Relaxed crystal structures

MnCrVO5 (C2/c), relaxed in PBE+U:
{"group": "C2/c", "cell": {"a": 7.971, "b": 8.041, "c": 7.461, "beta": 122.15}, "sites": [["Cr", "4a", 0, 0, 0], ["Mn", "4c", 0.25, 0.25, 0], ["V", "4e", 0, 0.3705, 0.25], ["O", "4e", 0, 0.8998, 0.25], ["O", "8f", 0.0212, 0.2412, 0.0797], ["O", "8f", 0.2947, -0.0011, 0.133]]}

CdFeVO5 (C2/c), relaxed in r2SCAN+U:
{"group": "C2/c", "cell": {"a": 8.109, "b": 8.176, "c": 7.405, "beta": 122.4}, "sites": [["Fe", "4a", 0, 0, 0], ["Cd", "4c", 0.25, 0.25, 0], ["V", "4e", 0, 0.3705, 0.25], ["O", "4e", 0, 0.9157, 0.25], ["O", "8f", 0.0057, 0.2437, 0.0697], ["O", "8f", 0.2985, 0.9947, 0.1462]]}

CoFeVO5 (C2/c), relaxed in r2SCAN+U:
{"group": "C2/c", "cell": {"a": 7.857, "b": 7.841, "c": 7.286, "beta": 120.31}, "sites": [["Fe", "4a", 0, 0, 0], ["Co", "4c", 0.25, 0.25, 0], ["V", "4e", 0, 0.3817, 0.25], ["O", "4e", 0, 0.9014, 0.25], ["O", "8f", 0.0323, 0.2522, 0.0821], ["O", "8f", 0.2971, 0.0099, 0.1239]]}

NiMnVO5 (C2/c), relaxed in PBE+U:
{"group": "C2/c", "cell": {"a": 7.718, "b": 8.196, "c": 7.221, "beta": 119.66}, "sites": [["Mn", "4a", 0, 0, 0], ["Ni", "4c", 0.25, 0.25, 0], ["V", "4e", 0, 0.3915, 0.25], ["O", "4e", 0, 0.8967, 0.25], ["O", "8f", 0.0298, 0.267, 0.0798], ["O", "8f", 0.2909, 0.0176, 0.1275]]}

NiFeVO5 (C2/c), relaxed in r2SCAN+U:
{"group": "C2/c", "cell": {"a": 7.804, "b": 7.801, "c": 7.294, "beta": 120.34}, "sites": [["Fe", "4a", 0, 0, 0], ["Ni", "4c", 0.25, 0.25, 0], ["V", "4e", 0, 0.3817, 0.25], ["O", "4e", 0, 0.8958, 0.25], ["O", "8f", 0.0391, 0.2511, 0.0872], ["O", "8f", 0.2967, 0.0102, 0.1196]]}

CoFeVO5 (C2/m), relaxed in r2SCAN+U:
{"group": "C2/m", "cell": {"a": 9.608, "b": 6.43, "c": 7.852, "beta": 120.05}, "sites": [["Co", "4e", 0.25, 0.25, 0], ["Fe", "4i", 0.0605, 0, 0.2159], ["V", "4i", 0.1078, 0.5, 0.2884], ["O", "4i", 0.1548, 0, 0.0578], ["O", "4i", 0.1953, 0.5, 0.1474], ["O", "4i", 0.2511, 0.5, 0.5273], ["O", "8j", 0.9884, 0.2778, 0.2348]]}

CoFeVO5 (C2/m), relaxed in r2SCAN+U:
{"group": "C2/m", "cell": {"a": 9.47, "b": 6.301, "c": 7.901, "beta": 118.64}, "sites": [["Fe", "4e", 0.25, 0.25, 0], ["Co", "4i", 0.0733, 0, 0.2354], ["V", "4i", 0.0951, 0.5, 0.283], ["O", "4i", 0.1648, 0, 0.0624], ["O", "4i", 0.1846, 0.5, 0.1337], ["O", "4i", 0.2364, 0.5, 0.5103], ["O", "8j", 0.9736, 0.2769, 0.2334]]}
